Relaxed structures from a DFT study of one Ar atom on free-standing monolayer h-BN with a triangular nine-atom hole (six B and three N) whose 9 rim atoms each carry one H

They can include metastable forms, forms that only their symmetry keeps from distorting, and reference structures, such as a clean host or a free molecule. Many lattices were held, and may come from another functional. Learned potentials proposed many of the starting structures, and made any amorphous part.

A sheet (42 B, 9 H and 45 N atoms), relaxed in r2SCAN+rVV10:
96
Lattice="14.9898 8.6544 0 -14.9898 8.6544 0 0 0 14" pbc="T T F"
H -11.891 9.814 5.635
H -13.214 7.63 5.728
N -12.364 7.141 5.969
N -11.087 9.32 5.989
B -11.151 7.894 6.124
H 0.459 14.134 6.125
B 2.554 14.396 6.282
B -9.951 10.091 6.419
N 1.323 13.665 6.355
N -9.942 7.191 6.485
B -9.957 5.757 6.638
N -8.717 9.37 6.64
N -9.998 11.529 6.64
N 3.784 13.693 6.573
B -8.712 7.924 6.655
B 1.254 12.279 6.73
H -2.508 1.957 6.806
B 3.752 3.61 6.822
B 6.238 3.601 6.791
N 3.745 5.058 6.829
B -7.486 10.097 6.821
N 2.505 11.555 6.811
B 3.763 12.264 6.76
N -8.724 5.044 6.868
N 6.237 5.045 6.893
N 1.246 5.076 6.948
B -7.478 5.765 6.945
B 2.497 5.787 6.899
B 4.992 5.776 6.867
N -7.477 7.207 6.864
N 2.495 7.231 6.913
N 4.992 7.219 6.919
B 3.745 7.946 6.916
N -6.241 9.379 6.945
N 1.246 9.405 6.94
N 3.747 9.389 6.926
B 2.5 10.116 6.903
N -7.497 11.54 6.852
N 5.006 11.544 6.906
H 0 1.93 7.004
N 0 2.939 7.005
N -2.499 2.95 6.977
N 2.5 2.95 7.028
B -1.249 3.633 7.005
B 1.249 3.633 7.002
B 0 5.798 7.004
N 0 7.24 7.004
B -6.237 7.936 6.966
B 6.237 7.936 7.03
B 1.248 7.96 6.952
B -4.998 10.104 7.036
B 0 10.138 7.002
B 4.998 10.104 6.961
N 0 11.592 7.002
B -6.257 12.26 7.023
B 6.258 12.26 6.971
N -6.237 5.045 7.103
N 8.725 5.044 7.127
N -1.246 5.076 7.06
B -4.992 5.776 7.131
B -2.497 5.787 7.105
B 7.478 5.765 7.05
N -4.992 7.219 7.078
N -2.495 7.231 7.091
N 7.477 7.207 7.13
B -3.745 7.946 7.084
B -1.247 7.96 7.053
N -3.747 9.389 7.073
N -1.246 9.405 7.064
N 6.241 9.378 7.05
B -2.5 10.116 7.098
N -5.006 11.544 7.09
N 7.498 11.54 7.141
H 2.509 1.957 7.196
B -6.238 3.601 7.205
B -3.752 3.61 7.179
N -3.745 5.058 7.173
B 7.486 10.096 7.174
N -2.505 11.555 7.189
B -3.763 12.264 7.238
B 8.712 7.924 7.34
B -1.254 12.279 7.271
B 9.957 5.757 7.358
N 8.717 9.37 7.355
N 9.998 11.529 7.357
N -3.784 13.694 7.425
N 9.942 7.191 7.511
B 9.95 10.091 7.578
N -1.323 13.665 7.645
B -2.554 14.396 7.717
B 11.151 7.894 7.873
H -0.46 14.135 7.877
N 12.363 7.141 8.03
N 11.086 9.32 8.009
H 13.213 7.63 8.272
H 11.889 9.814 8.365

A sheet (42 B, 9 H and 45 N atoms), relaxed in r2SCAN+rVV10:
96
Lattice="14.9898 8.6544 0 -14.9898 8.6544 0 0 0 14" pbc="T T F"
H -2.469 2.021 6.304
H -12.004 9.785 6.283
H -0.516 14.158 6.287
N -2.474 2.987 6.587
N -11.166 9.305 6.565
N -1.35 13.672 6.571
B -3.735 3.617 6.846
B -1.235 3.648 6.835
B -11.213 7.901 6.811
B -9.99 10.081 6.827
B -1.265 12.265 6.833
B -2.542 14.415 6.82
N -9.967 7.189 6.931
B -8.729 7.919 6.939
N -8.741 9.362 6.939
N -2.512 11.543 6.946
B -3.768 12.254 6.943
N -3.782 13.691 6.938
H 0.001 1.94 7.014
N -4.967 2.868 7.001
N 0.001 2.949 7.012
N 4.967 2.868 6.985
B -6.221 3.592 6.994
B 6.221 3.592 6.982
N -8.718 5.033 6.984
N -6.226 5.036 6.983
N 6.226 5.037 6.992
N 8.718 5.033 6.983
N -3.737 5.058 6.957
N -1.242 5.083 6.953
N 3.738 5.058 7.034
B -9.964 5.753 6.983
B -7.474 5.757 6.98
B -4.985 5.77 6.997
B -2.493 5.79 6.958
B 0 5.804 7.003
B 2.494 5.791 7.039
B 4.985 5.771 6.984
B 7.474 5.757 6.989
B 9.963 5.752 6.988
N -12.436 7.18 6.987
N -7.48 7.2 6.979
N -4.99 7.212 7.022
N -2.495 7.231 6.993
N 0 7.242 6.999
N 2.495 7.231 6.997
N 4.99 7.213 6.954
N 7.48 7.2 6.99
N 9.966 7.188 7.044
N 12.436 7.179 7
H -13.31 7.684 6.989
H 13.309 7.683 7.005
B -6.24 7.928 7.008
B -3.746 7.941 7.016
B 3.746 7.942 6.964
B 6.239 7.928 6.962
B 8.728 7.919 7.034
B -1.249 7.957 6.991
B 1.249 7.958 7
N -6.249 9.369 7.014
N -3.751 9.381 7.02
N -1.249 9.398 6.985
N 1.249 9.399 7
N 3.751 9.382 6.954
N 6.249 9.37 6.954
N 8.741 9.362 7.036
B -7.5 10.087 6.984
B -5.004 10.094 7.008
B -2.505 10.106 6.993
B 0 10.125 6.992
B 2.504 10.107 6.985
B 5.004 10.094 6.961
B 7.5 10.087 6.987
N -7.515 11.528 6.971
N -5.015 11.532 6.979
N 2.511 11.543 7.029
N 5.014 11.533 6.989
N 7.515 11.528 6.998
N 0 11.573 6.991
B -6.267 12.249 6.976
B 6.267 12.249 6.991
B 3.768 12.254 7.028
N 3.781 13.692 7.036
B 3.736 3.618 7.149
N 1.243 5.084 7.054
B 1.265 12.265 7.147
B 1.237 3.649 7.179
B 11.212 7.9 7.173
B 9.989 10.08 7.157
B 2.542 14.415 7.161
N 2.478 2.989 7.42
N 11.163 9.302 7.426
N 1.351 13.672 7.41
H 2.476 2.023 7.705
H 11.999 9.781 7.717
H 0.518 14.157 7.699

A sheet (1 Ar, 42 B, 9 H and 45 N atoms), relaxed in r2SCAN+rVV10:
97
Lattice="14.9898 8.6544 0 -14.9898 8.6544 0 0 0 14" pbc="T T F"
H -11.896 9.81 5.055
H 1.768 16.279 5.163
N -11.091 9.315 5.406
N 2.617 15.791 5.406
B -11.158 7.89 5.553
H 0.45 14.131 5.57
B 2.545 14.392 5.724
B -9.959 10.086 5.847
N 1.313 13.662 5.801
N -9.95 7.186 5.918
N 3.775 13.689 6.015
B -9.966 5.753 6.078
B -8.721 7.919 6.09
N -8.726 9.365 6.075
N -10.009 11.523 6.079
B 6.227 3.595 6.235
B 1.244 12.275 6.176
B 3.753 12.26 6.205
H -2.518 1.952 6.267
B 3.742 3.603 6.263
N 6.226 5.039 6.343
N 3.735 5.052 6.277
B 2.487 5.781 6.348
B 4.981 5.77 6.317
N -7.486 7.202 6.304
B -7.496 10.091 6.259
N -7.508 11.534 6.295
N 2.495 11.551 6.258
N 6.256 13.694 6.311
N -2.51 2.945 6.436
B 1.239 3.627 6.446
N 1.236 5.07 6.395
B -7.488 5.76 6.388
N 2.485 7.226 6.362
N 4.981 7.213 6.371
B -6.247 7.931 6.406
B 3.735 7.941 6.366
B 1.238 7.955 6.4
N -6.251 9.374 6.383
N 1.236 9.401 6.386
N 3.736 9.384 6.375
B -0.01 10.134 6.447
B 2.49 10.112 6.35
B 4.988 10.099 6.409
N 4.996 11.539 6.351
N -0.01 11.588 6.447
B 6.247 12.256 6.418
H -0.011 1.925 6.452
N -0.01 2.934 6.452
N 2.489 2.943 6.464
B -1.259 3.628 6.458
N -1.256 5.071 6.51
B -0.01 5.793 6.453
B 7.467 5.759 6.501
N -5.002 7.214 6.523
N -2.505 7.227 6.537
N -0.01 7.235 6.451
B -3.755 7.942 6.527
B 6.226 7.931 6.482
B -1.257 7.955 6.499
N -3.757 9.384 6.513
N -1.256 9.401 6.508
N 6.231 9.373 6.501
B -5.008 10.099 6.476
B -2.51 10.112 6.54
N -5.016 11.539 6.533
B -6.268 12.255 6.469
H 2.499 1.948 6.628
B -3.763 3.605 6.636
N -6.247 5.04 6.553
N 8.713 5.038 6.577
N -3.755 5.053 6.626
B -5.002 5.771 6.581
B -2.507 5.782 6.556
N 7.466 7.202 6.583
B 7.476 10.091 6.625
N 7.487 11.535 6.593
N -2.516 11.55 6.631
B -3.773 12.259 6.682
B -1.264 12.274 6.716
B 8.741 12.25 6.657
B 9.946 5.752 6.808
B 8.701 7.919 6.793
N 8.706 9.365 6.808
N 9.987 11.524 6.813
N -3.795 13.688 6.873
N 9.93 7.185 6.963
B 9.939 10.086 7.033
N -1.334 13.66 7.093
B -2.566 14.39 7.165
B 11.139 7.888 7.326
H -0.471 14.129 7.324
N 12.352 7.135 7.48
N 11.074 9.313 7.465
H 13.201 7.623 7.723
H 11.877 9.807 7.823
Ar -11.118 8.967 8.945

A sheet (1 Ar, 42 B, 9 H and 45 N atoms), relaxed in r2SCAN+rVV10:
97
Lattice="14.9898 8.6544 0 -14.9898 8.6544 0 0 0 14" pbc="T T F"
H -11.888 9.812 5.437
H -13.204 7.623 5.501
N -12.354 7.134 5.74
N -11.086 9.318 5.796
B -11.146 7.89 5.916
H 0.463 14.135 5.918
B 2.559 14.393 6.069
B -9.952 10.09 6.231
N 1.325 13.666 6.152
N -9.94 7.189 6.287
B -9.955 5.755 6.442
N 3.787 13.691 6.371
B -8.711 7.923 6.466
N -8.718 9.369 6.454
N -10 11.527 6.454
B 1.254 12.28 6.532
H -2.509 1.958 6.635
B 3.75 3.609 6.633
B 6.236 3.6 6.607
N 3.744 5.057 6.643
B -7.487 10.096 6.638
N 2.505 11.555 6.618
B 3.764 12.263 6.567
N -8.724 5.043 6.681
N 6.235 5.044 6.71
B 2.496 5.787 6.714
B 4.991 5.775 6.684
N -7.477 7.207 6.682
N 2.494 7.231 6.728
N 4.99 7.218 6.737
B 3.744 7.946 6.732
N 3.746 9.389 6.741
B 2.5 10.117 6.713
N -7.499 11.539 6.671
N 5.006 11.543 6.72
H -0.002 1.931 6.82
N -0.002 2.94 6.82
N 2.497 2.949 6.834
N -2.5 2.951 6.805
B -1.25 3.634 6.828
B 1.247 3.633 6.814
N 1.245 5.076 6.763
B -7.478 5.764 6.763
B -0.001 5.799 6.822
N -0.001 7.241 6.82
B -6.238 7.936 6.785
B 6.236 7.935 6.85
B 1.247 7.961 6.766
N -6.242 9.378 6.763
N 1.245 9.406 6.75
B 0 10.14 6.81
B 4.998 10.103 6.777
N 0 11.594 6.804
B -6.259 12.26 6.841
B 6.257 12.26 6.788
N -6.237 5.045 6.927
N 8.723 5.043 6.946
N -1.247 5.077 6.882
B -2.498 5.788 6.929
B 7.476 5.764 6.87
N -4.992 7.219 6.9
N -2.495 7.232 6.911
B -3.746 7.947 6.904
B -1.248 7.961 6.869
N -3.747 9.39 6.889
N -1.246 9.407 6.876
N 6.24 9.378 6.87
B -4.999 10.104 6.853
B -2.501 10.118 6.911
N -5.007 11.544 6.906
H 2.505 1.955 6.998
B -6.239 3.601 7.029
B -3.753 3.61 7.007
N -3.746 5.059 7
B -4.993 5.777 6.956
N 7.475 7.207 6.952
B 7.485 10.096 6.996
N 7.497 11.539 6.963
N -2.505 11.556 6.998
B -3.764 12.265 7.051
B -1.254 12.281 7.075
B 9.956 5.757 7.175
B 8.71 7.923 7.162
N 8.716 9.369 7.178
N 9.997 11.529 7.184
N -3.785 13.694 7.238
N 9.94 7.19 7.332
B 9.949 10.091 7.403
N -1.322 13.668 7.447
B -2.555 14.397 7.525
B 11.149 7.893 7.692
H -0.459 14.141 7.672
N 12.363 7.141 7.841
N 11.084 9.318 7.832
H 13.214 7.631 8.076
H 11.889 9.811 8.188
Ar -14.025 8.312 8.563

A sheet (1 Ar, 42 B, 9 H and 45 N atoms), relaxed in r2SCAN+rVV10:
97
Lattice="14.9898 8.6544 0 -14.9898 8.6544 0 0 0 14" pbc="T T F"
Ar 14.021 8.324 5.443
H -11.89 9.813 5.804
H -13.215 7.632 5.913
N -12.363 7.142 6.145
N -11.085 9.319 6.158
B -11.15 7.893 6.295
H 0.459 14.141 6.312
N 1.322 13.668 6.536
B 2.555 14.397 6.458
B -9.95 10.091 6.587
N -9.94 7.19 6.653
N 3.785 13.693 6.744
B -9.956 5.757 6.807
B -8.71 7.923 6.823
N -8.716 9.369 6.809
N -9.997 11.529 6.807
B 1.254 12.281 6.908
B 3.764 12.265 6.931
H -2.503 1.954 7.004
B 3.753 3.61 6.986
B 6.239 3.6 6.96
N -8.723 5.043 7.036
N 3.746 5.059 6.992
B 4.993 5.776 7.033
N -7.475 7.206 7.033
B -7.485 10.096 6.991
N -7.497 11.539 7.024
N 2.505 11.556 6.984
N 6.237 5.044 7.062
N 1.247 5.077 7.113
B -7.476 5.764 7.113
B 2.498 5.787 7.063
N 2.495 7.232 7.077
N 4.992 7.219 7.086
B -6.236 7.935 7.136
B 3.746 7.947 7.082
B 1.248 7.961 7.118
N -6.24 9.378 7.116
N 1.246 9.407 7.109
N 3.747 9.389 7.094
B 2.501 10.117 7.073
B 4.999 10.104 7.13
N 5.007 11.544 7.076
B 6.259 12.26 7.14
H 0.003 1.93 7.186
N -2.497 2.949 7.165
N 0.002 2.939 7.184
N 2.501 2.951 7.192
B -1.246 3.633 7.185
B 1.25 3.634 7.171
N -1.244 5.076 7.231
B 0.001 5.798 7.17
B 7.478 5.764 7.225
N -4.99 7.218 7.248
N 0.001 7.241 7.169
B 6.238 7.936 7.2
B -1.247 7.961 7.221
N -3.746 9.389 7.245
N -1.245 9.406 7.236
N 6.242 9.378 7.22
B -4.998 10.103 7.209
B 0 10.14 7.175
N 0 11.594 7.179
B -6.258 12.259 7.199
N -6.235 5.043 7.273
N 8.723 5.043 7.306
N -3.744 5.057 7.345
B -4.991 5.775 7.302
B -2.496 5.786 7.276
N -2.494 7.231 7.26
N 7.477 7.206 7.305
B -3.744 7.946 7.254
B -2.5 10.117 7.273
B 7.487 10.096 7.346
N -5.006 11.543 7.266
N 7.499 11.539 7.311
H 2.509 1.958 7.362
B -6.237 3.6 7.377
B -3.75 3.608 7.359
N -2.505 11.555 7.368
B -3.764 12.263 7.419
B 9.955 5.755 7.545
B 8.711 7.923 7.521
N 8.717 9.369 7.533
N 9.999 11.527 7.535
B -1.254 12.28 7.452
N -3.787 13.691 7.615
N 9.939 7.188 7.7
B 9.951 10.09 7.759
N -1.325 13.666 7.832
B -2.559 14.393 7.917
B 11.145 7.89 8.073
H -0.463 14.136 8.066
N 12.353 7.133 8.248
N 11.084 9.317 8.196
H 13.202 7.622 8.489
H 11.885 9.811 8.558
